Relaxed structures from a DFT study of P on Ta's site at the 1/2⟨111⟩ screw dislocation in Ta (Im-3m)

They can include metastable forms and reference structures, such as a clean host or a free molecule. Learned potentials proposed many of the starting structures, and made any amorphous part.

The defect in the dipole's cell (PTa404), relaxed in PBEsol with the first 216 atoms held:
405
Lattice="20.1175 -20.9409 1.3583 20.1175 20.9409 -1.3583 0 0 8.5265" pbc="T T T"
Ta 20.804 17.443 -1.094
Ta 11.43 10.471 -0.601
Ta 15.443 8.143 -0.408
Ta 23.48 12.792 -0.355
Ta 19.458 5.823 -0.274
Ta 19.456 10.471 -0.34
Ta 19.46 15.12 -0.248
Ta 6.075 5.815 -0.018
Ta 15.485 -1.178 0.117
Ta 10.098 3.543 0.249
Ta 4.705 -1.177 0.336
Ta 10.095 8.146 0.263
Ta 11.452 -3.509 0.509
Ta 14.115 5.815 0.529
Ta 14.104 10.471 0.475
Ta 26.17 12.791 0.496
Ta 18.118 8.146 0.607
Ta 22.138 10.472 0.596
Ta 18.118 12.797 0.62
Ta 8.746 1.156 0.714
Ta 4.737 3.485 0.741
Ta 22.138 15.115 0.682
Ta 18.129 3.491 0.756
Ta 7.401 -5.836 0.891
Ta 14.124 1.143 0.868
Ta 18.154 -1.172 1.024
Ta 8.749 5.826 1.104
Ta 18.168 -5.827 1.238
Ta 3.366 -3.504 1.169
Ta 7.351 -1.213 1.179
Ta 22.187 -12.796 1.279
Ta 18.167 -10.471 1.303
Ta 22.187 -8.145 1.292
Ta 14.141 -3.52 1.258
Ta 26.201 -10.47 1.424
Ta 14.135 -8.151 1.41
Ta 12.771 8.145 1.365
Ta 3.385 1.16 1.489
Ta 12.771 3.489 1.484
Ta 16.779 10.472 1.513
Ta 10.095 -5.832 1.634
Ta 10.096 -1.192 1.639
Ta 16.785 5.818 1.579
Ta 20.797 8.15 1.568
Ta 20.796 12.794 1.581
Ta 24.825 15.109 1.56
Ta 20.804 17.443 1.748
Ta 16.803 1.158 1.829
Ta 7.421 3.49 1.853
Ta 6.049 -3.521 2.023
Ta 20.845 -15.119 2.147
Ta 16.823 -3.507 2.117
Ta 12.84 -1.213 2.105
Ta 20.849 -10.471 2.239
Ta 20.847 -5.822 2.173
Ta 11.442 5.825 2.249
Ta 11.43 10.471 2.241
Ta 24.862 -12.799 2.291
Ta 16.826 -8.151 2.261
Ta 2.035 -1.172 2.281
Ta 12.789 -5.837 2.379
Ta 6.066 1.143 2.444
Ta 15.443 8.143 2.435
Ta 28.875 -10.47 2.5
Ta 19.456 10.471 2.502
Ta 23.48 12.792 2.488
Ta 11.444 1.152 2.59
Ta 15.453 3.483 2.594
Ta 19.458 5.823 2.568
Ta 19.46 15.12 2.594
Ta 8.739 -3.509 2.764
Ta 6.075 5.815 2.825
Ta 19.502 -3.498 3.03
Ta 15.485 -1.178 2.959
Ta 23.519 -15.124 3.134
Ta 10.098 3.543 3.091
Ta 10.095 8.146 3.105
Ta 19.509 -12.793 3.16
Ta 23.526 -10.471 3.228
Ta 19.508 -8.149 3.173
Ta 15.482 -5.833 3.197
Ta 4.705 -1.177 3.178
Ta 14.104 10.471 3.317
Ta 26.17 12.791 3.339
Ta 27.534 -12.796 3.361
Ta 11.452 -3.509 3.352
Ta 14.115 5.815 3.371
Ta 18.118 8.146 3.449
Ta 22.138 10.472 3.438
Ta 18.118 12.796 3.462
Ta 22.138 15.115 3.524
Ta 8.746 1.156 3.556
Ta 4.737 3.485 3.583
Ta 18.129 3.491 3.598
Ta 7.401 -5.836 3.733
Ta 14.124 1.143 3.71
Ta 22.175 -17.45 3.944
Ta 18.154 -1.172 3.866
Ta 8.749 5.826 3.946
Ta 3.366 -3.504 4.011
Ta 7.351 -1.213 4.021
Ta 22.187 -12.796 4.121
Ta 18.167 -10.471 4.145
Ta 22.187 -8.145 4.134
Ta 18.168 -5.827 4.08
Ta 14.141 -3.52 4.1
Ta 12.771 8.145 4.207
Ta 26.201 -10.47 4.266
Ta 14.135 -8.151 4.252
Ta 3.385 1.16 4.331
Ta 12.771 3.489 4.326
Ta 16.785 5.818 4.422
Ta 20.797 8.15 4.41
Ta 16.779 10.472 4.355
Ta 20.796 12.794 4.423
Ta 24.825 15.109 4.402
Ta 10.095 -5.832 4.476
Ta 10.096 -1.192 4.481
Ta 20.804 17.443 4.59
Ta 16.803 1.158 4.671
Ta 7.421 3.49 4.695
Ta 6.049 -3.521 4.865
Ta 12.84 -1.213 4.947
Ta 20.845 -15.119 4.989
Ta 20.846 -5.822 5.015
Ta 16.823 -3.507 4.959
Ta 24.862 -12.799 5.134
Ta 20.849 -10.471 5.081
Ta 16.826 -8.151 5.103
Ta 2.035 -1.172 5.123
Ta 11.441 5.825 5.091
Ta 11.43 10.471 5.083
Ta 12.789 -5.837 5.221
Ta 28.875 -10.47 5.342
Ta 6.066 1.143 5.286
Ta 15.443 8.143 5.277
Ta 19.456 10.471 5.344
Ta 23.48 12.792 5.33
Ta 11.444 1.152 5.432
Ta 15.453 3.483 5.436
Ta 19.458 5.823 5.41
Ta 19.46 15.12 5.436
Ta 8.739 -3.509 5.606
Ta 6.075 5.815 5.667
Ta 15.485 -1.178 5.801
Ta 19.502 -3.498 5.872
Ta 10.098 3.543 5.934
Ta 10.094 8.146 5.947
Ta 23.519 -15.124 5.976
Ta 19.509 -12.793 6.002
Ta 19.508 -8.149 6.015
Ta 15.482 -5.833 6.039
Ta 4.705 -1.177 6.02
Ta 23.526 -10.471 6.07
Ta 27.534 -12.796 6.204
Ta 11.452 -3.509 6.194
Ta 14.115 5.815 6.213
Ta 14.104 10.471 6.159
Ta 26.17 12.791 6.181
Ta 18.118 8.146 6.291
Ta 22.138 10.472 6.28
Ta 18.118 12.796 6.304
Ta 8.746 1.156 6.398
Ta 4.736 3.485 6.425
Ta 18.129 3.491 6.441
Ta 22.138 15.115 6.365
Ta 7.401 -5.836 6.575
Ta 14.124 1.143 6.553
Ta 18.154 -1.172 6.708
Ta 22.175 -17.45 6.786
Ta 8.749 5.826 6.788
Ta 18.168 -5.827 6.922
Ta 3.366 -3.504 6.854
Ta 14.141 -3.52 6.942
Ta 7.351 -1.213 6.863
Ta 22.187 -12.796 6.963
Ta 18.167 -10.471 6.987
Ta 22.187 -8.145 6.976
Ta 12.771 8.145 7.049
Ta 26.201 -10.47 7.108
Ta 14.135 -8.151 7.094
Ta 3.385 1.16 7.173
Ta 12.771 3.489 7.168
Ta 16.779 10.472 7.197
Ta 24.825 15.109 7.244
Ta 10.095 -5.832 7.318
Ta 10.096 -1.192 7.323
Ta 16.785 5.818 7.263
Ta 20.797 8.15 7.252
Ta 20.796 12.794 7.264
Ta 16.803 1.158 7.513
Ta 7.421 3.49 7.536
Ta 6.049 -3.521 7.707
Ta 20.845 -15.119 7.831
Ta 16.823 -3.507 7.802
Ta 12.839 -1.213 7.789
Ta 20.849 -10.471 7.924
Ta 16.826 -8.151 7.946
Ta 20.847 -5.822 7.858
Ta 11.442 5.825 7.933
Ta 24.862 -12.799 7.976
Ta 2.035 -1.172 7.965
Ta 12.789 -5.837 8.063
Ta 6.066 1.143 8.128
Ta 28.875 -10.47 8.185
Ta 11.444 1.152 8.274
Ta 15.453 3.483 8.277
Ta 8.739 -3.509 8.448
Ta 19.502 -3.498 8.715
Ta 23.519 -15.124 8.819
Ta 19.508 -12.793 8.845
Ta 23.526 -10.471 8.913
Ta 19.508 -8.149 8.858
Ta 15.482 -5.833 8.882
Ta 27.534 -12.796 9.046
Ta 22.175 -17.45 9.629
Ta 27.517 10.471 -0.527
Ta 23.48 8.148 -0.353
Ta 15.442 12.802 -0.399
Ta 23.492 3.498 -0.175
Ta 34.263 3.502 -0.191
Ta 19.481 1.162 -0.053
Ta 27.616 1.216 -0.006
Ta 19.472 19.777 -0.029
Ta 23.519 -1.157 0.121
P 30.208 1.652 0.263
Ta 30.21 5.853 0.267
Ta 36.903 -1.158 0.356
Ta 27.536 -8.141 0.54
Ta 27.549 -3.467 0.45
Ta 32.802 1.217 0.511
Ta 26.169 8.151 0.503
Ta 11.442 -8.155 0.598
Ta 26.159 3.501 0.708
Ta 22.138 5.825 0.677
Ta 31.553 -5.815 0.786
Ta 18.119 17.458 0.775
Ta 22.162 1.168 0.914
Ta 32.901 5.827 0.965
Ta 35.548 -3.474 1.114
Ta 26.205 -1.126 1.128
Ta 31.468 -1.093 1.054
Ta 18.167 -15.118 1.2
Ta 22.182 -3.489 1.164
Ta 28.86 8.157 1.312
Ta 14.136 -12.79 1.387
Ta 26.195 -5.811 1.384
Ta 28.827 3.528 1.447
Ta 12.771 12.798 1.374
Ta 35.565 1.171 1.476
Ta 24.824 10.472 1.484
Ta 10.094 -10.47 1.629
Ta 30.212 -8.141 1.637
Ta 30.236 -3.51 1.649
Ta 24.82 5.833 1.574
Ta 16.784 15.127 1.594
Ta 20.806 3.497 1.728
Ta 20.825 -19.779 1.895
Ta 34.227 -5.808 1.898
Ta 24.815 1.177 1.852
Ta 31.551 3.512 1.942
Ta 16.812 -17.445 2.043
Ta 20.832 -1.165 1.984
Ta 31.558 8.141 2.07
Ta 16.825 -12.794 2.242
Ta 24.857 -3.479 2.183
Ta 34.174 -1.128 2.167
Ta 24.864 -8.142 2.313
Ta 28.816 -1.223 2.312
Ta 27.516 10.472 2.316
Ta 12.788 -10.471 2.426
Ta 38.256 1.167 2.417
Ta 27.494 5.856 2.409
Ta 15.444 12.8 2.443
Ta 28.869 -5.819 2.497
Ta 23.478 8.151 2.49
Ta 34.249 3.515 2.645
Ta 8.747 -8.155 2.663
Ta 23.478 3.506 2.668
Ta 32.883 -3.486 2.843
Ta 19.478 1.163 2.79
Ta 27.39 1.191 2.833
Ta 19.475 19.775 2.81
Ta 30.15 1.171 2.895
Ta 19.498 -17.447 2.976
Ta 23.501 -1.16 2.967
Ta 15.474 -15.115 3.144
Ta 30.197 5.805 3.107
Ta 23.521 -5.816 3.172
Ta 36.898 -1.151 3.189
Ta 15.48 -10.473 3.257
Ta 27.523 -3.503 3.307
Ta 11.443 -8.155 3.441
Ta 27.537 -8.142 3.381
Ta 32.911 1.194 3.38
Ta 26.169 8.153 3.351
Ta 22.136 5.827 3.519
Ta 31.556 -5.821 3.632
Ta 26.155 3.54 3.563
Ta 18.13 17.452 3.617
Ta 22.15 1.17 3.761
Ta 32.901 5.82 3.813
Ta 31.509 -1.153 3.887
Ta 18.163 -15.119 4.041
Ta 22.177 -3.49 4.007
Ta 35.572 -3.482 3.952
Ta 26.178 -1.16 3.988
Ta 14.134 -12.792 4.226
Ta 26.192 -5.812 4.227
Ta 28.866 8.143 4.152
Ta 12.768 12.799 4.217
Ta 35.592 1.178 4.314
Ta 28.858 3.464 4.272
Ta 24.825 10.471 4.327
Ta 24.821 5.834 4.421
Ta 16.786 15.126 4.44
Ta 10.094 -10.477 4.471
Ta 30.211 -8.147 4.478
Ta 30.21 -3.529 4.493
Ta 20.804 3.498 4.572
Ta 20.825 -19.779 4.736
Ta 34.231 -5.812 4.744
Ta 24.83 1.179 4.712
Ta 20.831 -1.166 4.828
Ta 31.564 3.463 4.78
Ta 16.82 -17.44 4.883
Ta 31.558 8.143 4.911
Ta 24.851 -3.482 5.035
Ta 34.242 -1.159 5.016
Ta 16.825 -12.791 5.083
Ta 28.91 -1.147 5.119
Ta 24.862 -8.142 5.155
Ta 27.521 5.821 5.24
Ta 27.517 10.468 5.16
Ta 12.789 -10.474 5.266
Ta 28.866 -5.821 5.339
Ta 38.273 1.169 5.256
Ta 23.48 8.152 5.333
Ta 15.442 12.8 5.286
Ta 8.746 -8.156 5.506
Ta 23.486 3.502 5.512
Ta 34.268 3.542 5.481
Ta 19.481 1.162 5.633
Ta 32.899 -3.504 5.679
Ta 27.513 1.192 5.652
Ta 19.474 19.775 5.654
Ta 19.501 -17.443 5.816
Ta 23.524 -1.15 5.814
Ta 15.484 -15.107 5.987
Ta 23.523 -5.814 6.018
Ta 36.921 -1.162 6.036
Ta 30.224 5.805 5.951
Ta 15.481 -10.47 6.098
Ta 27.537 -3.486 6.143
Ta 27.534 -8.143 6.224
Ta 30.269 1.169 6.158
Ta 33.031 1.191 6.199
Ta 26.172 8.149 6.191
Ta 11.442 -8.156 6.282
Ta 26.175 3.513 6.398
Ta 22.142 5.823 6.362
Ta 31.553 -5.82 6.474
Ta 18.125 17.451 6.46
Ta 22.166 1.168 6.599
Ta 32.928 5.855 6.645
Ta 31.604 -1.23 6.695
Ta 22.188 -3.483 6.849
Ta 35.566 -3.48 6.805
Ta 26.245 -1.129 6.838
Ta 18.169 -15.115 6.885
Ta 28.865 8.141 6.993
Ta 14.137 -12.788 7.067
Ta 26.196 -5.808 7.073
Ta 28.87 3.512 7.11
Ta 12.77 12.8 7.058
Ta 35.607 1.176 7.173
Ta 24.826 10.469 7.168
Ta 10.094 -10.477 7.312
Ta 30.211 -8.141 7.32
Ta 30.183 -3.511 7.337
Ta 24.83 5.827 7.263
Ta 16.784 15.128 7.279
Ta 20.807 3.495 7.413
Ta 20.828 -19.779 7.579
Ta 34.228 -5.81 7.587
Ta 24.856 1.172 7.55
Ta 31.593 3.527 7.606
Ta 16.826 -17.437 7.726
Ta 20.834 -1.164 7.667
Ta 31.563 8.156 7.752
Ta 16.827 -12.791 7.926
Ta 24.873 -3.474 7.873
Ta 34.215 -1.127 7.876
Ta 24.864 -8.14 7.997
Ta 28.948 -1.093 7.951
Ta 12.789 -10.469 8.11
Ta 38.26 1.166 8.103
Ta 27.519 5.828 8.089
Ta 28.869 -5.815 8.186
Ta 8.746 -8.155 8.347
Ta 32.871 -3.467 8.538
Ta 19.499 -17.445 8.66
Ta 15.485 -15.109 8.833
Ta 15.482 -10.47 8.942
Ta 23.522 -5.814 8.859

The defect in the dipole's cell (PTa404), relaxed in PBEsol with the first 213 atoms held:
405
Lattice="20.1175 -20.9409 1.3583 20.1175 20.9409 -1.3583 0 0 8.5265" pbc="T T T"
Ta 11.43 10.471 -0.601
Ta 15.443 8.143 -0.408
Ta 23.479 8.151 -0.363
Ta 23.48 12.792 -0.355
Ta 19.458 5.823 -0.274
Ta 19.456 10.471 -0.34
Ta 19.476 1.164 -0.065
Ta 6.075 5.815 -0.018
Ta 15.485 -1.178 0.117
Ta 10.098 3.543 0.249
Ta 4.705 -1.177 0.336
Ta 10.095 8.146 0.263
Ta 11.452 -3.509 0.509
Ta 14.115 5.815 0.529
Ta 26.17 12.791 0.496
Ta 11.443 -8.153 0.598
Ta 18.118 8.146 0.607
Ta 22.138 10.472 0.596
Ta 8.746 1.156 0.714
Ta 4.737 3.485 0.741
Ta 22.137 5.828 0.661
Ta 18.129 3.491 0.756
Ta 7.401 -5.836 0.891
Ta 14.124 1.143 0.868
Ta 18.154 -1.172 1.024
Ta 22.176 -3.49 1.143
Ta 8.749 5.826 1.104
Ta 18.168 -5.827 1.238
Ta 7.351 -1.213 1.179
Ta 22.187 -12.796 1.279
Ta 22.187 -8.145 1.292
Ta 14.141 -3.52 1.258
Ta 26.201 -10.47 1.424
Ta 14.135 -8.151 1.41
Ta 12.771 8.145 1.365
Ta 12.771 3.489 1.484
Ta 16.779 10.472 1.513
Ta 24.824 10.471 1.48
Ta 10.095 -5.832 1.634
Ta 10.096 -1.192 1.639
Ta 16.785 5.818 1.579
Ta 20.797 8.15 1.568
Ta 20.796 12.794 1.581
Ta 24.825 15.109 1.56
Ta 20.803 3.499 1.711
Ta 16.803 1.158 1.829
Ta 7.421 3.49 1.853
Ta 6.049 -3.521 2.023
Ta 20.829 -1.164 1.964
Ta 16.823 -3.507 2.117
Ta 12.84 -1.213 2.105
Ta 20.849 -10.471 2.239
Ta 20.847 -5.822 2.173
Ta 11.442 5.825 2.249
Ta 11.43 10.471 2.241
Ta 24.862 -12.799 2.291
Ta 16.826 -8.151 2.261
Ta 24.862 -8.143 2.306
Ta 12.789 -5.837 2.379
Ta 6.066 1.143 2.444
Ta 15.443 8.143 2.435
Ta 28.875 -10.47 2.5
Ta 23.479 8.151 2.48
Ta 19.456 10.471 2.502
Ta 23.48 12.792 2.488
Ta 11.444 1.152 2.59
Ta 15.453 3.483 2.594
Ta 19.458 5.823 2.568
Ta 8.746 -8.153 2.663
Ta 8.739 -3.509 2.764
Ta 19.476 1.164 2.777
Ta 6.075 5.815 2.825
Ta 19.502 -3.498 3.03
Ta 15.485 -1.178 2.959
Ta 23.519 -15.124 3.134
Ta 10.098 3.543 3.091
Ta 10.095 8.146 3.105
Ta 23.526 -10.471 3.228
Ta 19.508 -8.149 3.173
Ta 15.482 -5.833 3.197
Ta 23.52 -5.817 3.162
Ta 4.705 -1.177 3.178
Ta 26.17 12.791 3.339
Ta 27.534 -12.796 3.361
Ta 11.443 -8.153 3.44
Ta 11.452 -3.509 3.352
Ta 14.115 5.815 3.371
Ta 18.118 8.146 3.449
Ta 22.138 10.472 3.438
Ta 22.137 5.828 3.503
Ta 8.746 1.156 3.556
Ta 4.737 3.485 3.583
Ta 18.129 3.491 3.598
Ta 7.401 -5.836 3.733
Ta 14.124 1.143 3.71
Ta 18.154 -1.172 3.866
Ta 8.749 5.826 3.946
Ta 22.176 -3.49 3.985
Ta 7.351 -1.213 4.021
Ta 22.187 -12.796 4.121
Ta 22.187 -8.145 4.134
Ta 18.168 -5.827 4.08
Ta 14.141 -3.52 4.1
Ta 12.771 8.145 4.207
Ta 26.201 -10.47 4.266
Ta 14.135 -8.151 4.252
Ta 12.771 3.489 4.326
Ta 24.824 10.471 4.322
Ta 16.785 5.818 4.422
Ta 20.797 8.15 4.41
Ta 16.779 10.472 4.355
Ta 20.796 12.794 4.423
Ta 24.825 15.109 4.402
Ta 10.095 -5.832 4.476
Ta 10.096 -1.192 4.481
Ta 20.803 3.499 4.553
Ta 16.803 1.158 4.671
Ta 7.421 3.49 4.695
Ta 20.829 -1.164 4.806
Ta 6.049 -3.521 4.865
Ta 12.84 -1.213 4.947
Ta 20.846 -5.822 5.015
Ta 16.823 -3.507 4.959
Ta 24.862 -12.799 5.134
Ta 20.849 -10.471 5.081
Ta 16.826 -8.151 5.103
Ta 24.862 -8.143 5.149
Ta 11.441 5.825 5.091
Ta 11.43 10.471 5.083
Ta 12.789 -5.837 5.221
Ta 28.875 -10.47 5.342
Ta 6.066 1.143 5.286
Ta 15.443 8.143 5.277
Ta 23.479 8.151 5.322
Ta 19.456 10.471 5.344
Ta 23.48 12.792 5.33
Ta 11.444 1.152 5.432
Ta 15.453 3.483 5.436
Ta 19.458 5.823 5.41
Ta 8.746 -8.153 5.505
Ta 8.739 -3.509 5.606
Ta 19.476 1.164 5.619
Ta 6.075 5.815 5.667
Ta 15.485 -1.178 5.801
Ta 19.502 -3.498 5.872
Ta 10.098 3.543 5.934
Ta 10.094 8.146 5.947
Ta 23.519 -15.124 5.976
Ta 19.508 -8.149 6.015
Ta 15.482 -5.833 6.039
Ta 23.52 -5.817 6.004
Ta 4.705 -1.177 6.02
Ta 23.526 -10.471 6.07
Ta 27.534 -12.796 6.204
Ta 11.452 -3.509 6.194
Ta 14.115 5.815 6.213
Ta 26.17 12.791 6.181
Ta 11.443 -8.153 6.282
Ta 22.137 5.828 6.345
Ta 18.118 8.146 6.291
Ta 22.138 10.472 6.28
Ta 8.746 1.156 6.398
Ta 4.736 3.485 6.425
Ta 18.129 3.491 6.441
Ta 7.401 -5.836 6.575
Ta 14.124 1.143 6.553
Ta 18.154 -1.172 6.708
Ta 22.176 -3.49 6.827
Ta 8.749 5.826 6.788
Ta 18.168 -5.827 6.922
Ta 14.141 -3.52 6.942
Ta 7.351 -1.213 6.863
Ta 22.187 -12.796 6.963
Ta 22.187 -8.145 6.976
Ta 12.771 8.145 7.049
Ta 26.201 -10.47 7.108
Ta 14.135 -8.151 7.094
Ta 12.771 3.489 7.168
Ta 16.779 10.472 7.197
Ta 24.824 10.471 7.163
Ta 24.825 15.109 7.244
Ta 10.095 -5.832 7.318
Ta 10.096 -1.192 7.323
Ta 16.785 5.818 7.263
Ta 20.797 8.15 7.252
Ta 20.796 12.794 7.264
Ta 20.803 3.499 7.395
Ta 16.803 1.158 7.513
Ta 7.421 3.49 7.536
Ta 20.829 -1.164 7.649
Ta 6.049 -3.521 7.707
Ta 16.823 -3.507 7.802
Ta 12.839 -1.213 7.789
Ta 20.849 -10.471 7.924
Ta 16.826 -8.151 7.946
Ta 20.847 -5.822 7.858
Ta 11.442 5.825 7.933
Ta 24.862 -12.799 7.976
Ta 24.862 -8.143 7.991
Ta 12.789 -5.837 8.063
Ta 6.066 1.143 8.128
Ta 28.875 -10.47 8.185
Ta 8.746 -8.153 8.347
Ta 11.444 1.152 8.274
Ta 15.453 3.483 8.277
Ta 8.739 -3.509 8.448
Ta 19.502 -3.498 8.715
Ta 23.519 -15.124 8.819
Ta 23.52 -5.817 8.846
Ta 23.526 -10.471 8.913
Ta 19.508 -8.149 8.858
Ta 15.482 -5.833 8.882
Ta 27.534 -12.796 9.046
Ta 20.801 17.444 -1.11
Ta 27.519 10.468 -0.527
Ta 15.442 12.802 -0.404
Ta 19.458 15.122 -0.26
Ta 23.487 3.505 -0.212
Ta 34.229 3.437 -0.048
Ta 19.48 19.778 -0.028
Ta 30.226 5.812 0.309
Ta 27.552 -3.473 0.409
Ta 36.924 -1.155 0.355
Ta 30.379 1.24 0.41
Ta 27.535 -8.141 0.531
P 33.22 0.981 0.496
Ta 26.173 8.149 0.496
Ta 14.105 10.473 0.47
Ta 18.117 12.799 0.613
Ta 26.178 3.513 0.654
Ta 22.135 15.116 0.677
Ta 31.557 -5.814 0.774
Ta 18.116 17.462 0.767
Ta 22.156 1.171 0.877
Ta 26.207 -1.135 1.031
Ta 31.632 -1.101 1.047
Ta 32.923 5.803 1.046
Ta 35.56 -3.464 1.108
Ta 18.156 -15.121 1.227
Ta 3.364 -3.505 1.164
Ta 18.167 -10.474 1.308
Ta 28.869 8.15 1.311
Ta 14.131 -12.796 1.421
Ta 26.197 -5.808 1.366
Ta 28.868 3.498 1.429
Ta 12.771 12.801 1.367
Ta 3.385 1.16 1.485
Ta 35.611 1.199 1.528
Ta 10.097 -10.473 1.636
Ta 30.212 -8.14 1.629
Ta 30.222 -3.51 1.632
Ta 24.825 5.832 1.55
Ta 16.782 15.131 1.585
Ta 20.797 17.446 1.734
Ta 24.83 1.176 1.792
Ta 20.826 -19.778 1.894
Ta 34.23 -5.803 1.89
Ta 16.813 -17.433 2.096
Ta 20.843 -15.121 2.149
Ta 24.861 -3.481 2.146
Ta 28.911 -1.129 2.141
Ta 31.562 3.509 2.062
Ta 31.561 8.147 2.097
Ta 34.231 -1.11 2.17
Ta 16.82 -12.795 2.269
Ta 2.035 -1.172 2.272
Ta 27.517 10.471 2.314
Ta 12.788 -10.473 2.439
Ta 27.523 5.834 2.375
Ta 15.443 12.802 2.436
Ta 28.873 -5.811 2.477
Ta 38.288 1.174 2.453
Ta 23.484 3.507 2.628
Ta 19.453 15.125 2.581
Ta 27.451 1.207 2.652
Ta 32.892 -3.467 2.828
Ta 34.295 3.599 2.8
Ta 19.464 19.779 2.813
Ta 23.508 -1.159 2.915
Ta 19.499 -17.443 2.992
Ta 15.484 -15.099 3.195
Ta 19.508 -12.795 3.168
Ta 27.548 -3.479 3.245
Ta 36.886 -1.135 3.193
Ta 30.212 5.837 3.151
Ta 15.478 -10.472 3.27
Ta 30.112 1.22 3.264
Ta 32.9 1.247 3.257
Ta 26.172 8.151 3.337
Ta 14.105 10.471 3.312
Ta 27.537 -8.141 3.373
Ta 26.162 3.524 3.501
Ta 18.118 12.797 3.454
Ta 22.134 15.117 3.518
Ta 31.559 -5.818 3.612
Ta 18.115 17.463 3.608
Ta 22.153 1.171 3.72
Ta 22.174 -17.449 3.942
Ta 26.182 -1.148 3.877
Ta 31.543 -1.141 3.883
Ta 32.895 5.836 3.899
Ta 3.363 -3.504 4.008
Ta 35.556 -3.471 3.953
Ta 18.164 -15.114 4.071
Ta 18.167 -10.473 4.15
Ta 26.193 -5.816 4.206
Ta 28.866 8.153 4.157
Ta 12.77 12.794 4.208
Ta 14.133 -12.789 4.268
Ta 3.384 1.16 4.327
Ta 28.84 3.539 4.284
Ta 35.549 1.192 4.353
Ta 24.82 5.835 4.393
Ta 16.786 15.127 4.427
Ta 10.093 -10.47 4.477
Ta 30.212 -8.145 4.469
Ta 30.218 -3.527 4.467
Ta 24.819 1.179 4.64
Ta 20.797 17.447 4.574
Ta 20.827 -19.779 4.743
Ta 34.23 -5.812 4.731
Ta 31.555 3.471 4.877
Ta 31.56 8.152 4.942
Ta 16.837 -17.444 4.952
Ta 20.844 -15.119 4.991
Ta 24.854 -3.482 4.989
Ta 28.853 -1.158 4.992
Ta 34.19 -1.125 5.021
Ta 16.824 -12.787 5.114
Ta 2.03 -1.171 5.114
Ta 27.513 5.843 5.222
Ta 27.517 10.471 5.156
Ta 12.788 -10.473 5.281
Ta 28.867 -5.821 5.317
Ta 38.252 1.171 5.287
Ta 15.443 12.799 5.28
Ta 19.459 15.123 5.425
Ta 27.465 1.213 5.499
Ta 23.48 3.509 5.473
Ta 34.23 3.488 5.62
Ta 32.899 -3.501 5.665
Ta 19.465 19.782 5.653
Ta 19.496 -17.443 5.839
Ta 23.503 -1.156 5.76
Ta 19.508 -12.794 6.01
Ta 36.884 -1.15 6.04
Ta 30.21 5.83 5.987
Ta 15.474 -15.111 6.053
Ta 15.479 -10.47 6.113
Ta 27.528 -3.488 6.089
Ta 30.14 1.189 6.093
Ta 27.535 -8.141 6.215
Ta 26.172 8.153 6.182
Ta 14.105 10.472 6.155
Ta 26.166 3.522 6.343
Ta 18.119 12.798 6.297
Ta 32.882 1.158 6.374
Ta 22.136 15.117 6.361
Ta 31.557 -5.83 6.455
Ta 18.125 17.453 6.45
Ta 22.157 1.172 6.563
Ta 31.504 -1.253 6.691
Ta 26.196 -1.139 6.729
Ta 32.902 5.791 6.749
Ta 22.172 -17.451 6.785
Ta 3.365 -3.504 6.849
Ta 35.575 -3.499 6.784
Ta 18.157 -15.12 6.914
Ta 18.166 -10.474 6.993
Ta 26.191 -5.811 7.049
Ta 28.867 8.151 6.999
Ta 14.131 -12.801 7.111
Ta 28.868 3.519 7.126
Ta 12.77 12.798 7.051
Ta 3.382 1.16 7.168
Ta 35.574 1.162 7.206
Ta 24.826 5.831 7.236
Ta 10.094 -10.471 7.321
Ta 30.212 -8.146 7.313
Ta 30.189 -3.554 7.309
Ta 16.786 15.129 7.274
Ta 24.839 1.18 7.482
Ta 20.822 -19.779 7.583
Ta 34.231 -5.814 7.575
Ta 31.576 3.477 7.715
Ta 16.801 -17.447 7.783
Ta 20.838 -15.123 7.833
Ta 24.858 -3.478 7.832
Ta 34.231 -1.18 7.847
Ta 31.56 8.133 7.784
Ta 28.907 -1.112 7.855
Ta 16.817 -12.8 7.951
Ta 2.034 -1.173 7.955
Ta 12.789 -10.479 8.124
Ta 38.257 1.17 8.133
Ta 27.526 5.834 8.064
Ta 28.866 -5.821 8.162
Ta 27.527 1.214 8.337
Ta 32.885 -3.491 8.513
Ta 23.511 -1.155 8.598
Ta 19.488 -17.447 8.68
Ta 15.466 -15.123 8.891
Ta 19.506 -12.795 8.851
Ta 15.481 -10.474 8.953
Ta 22.172 -17.45 9.626
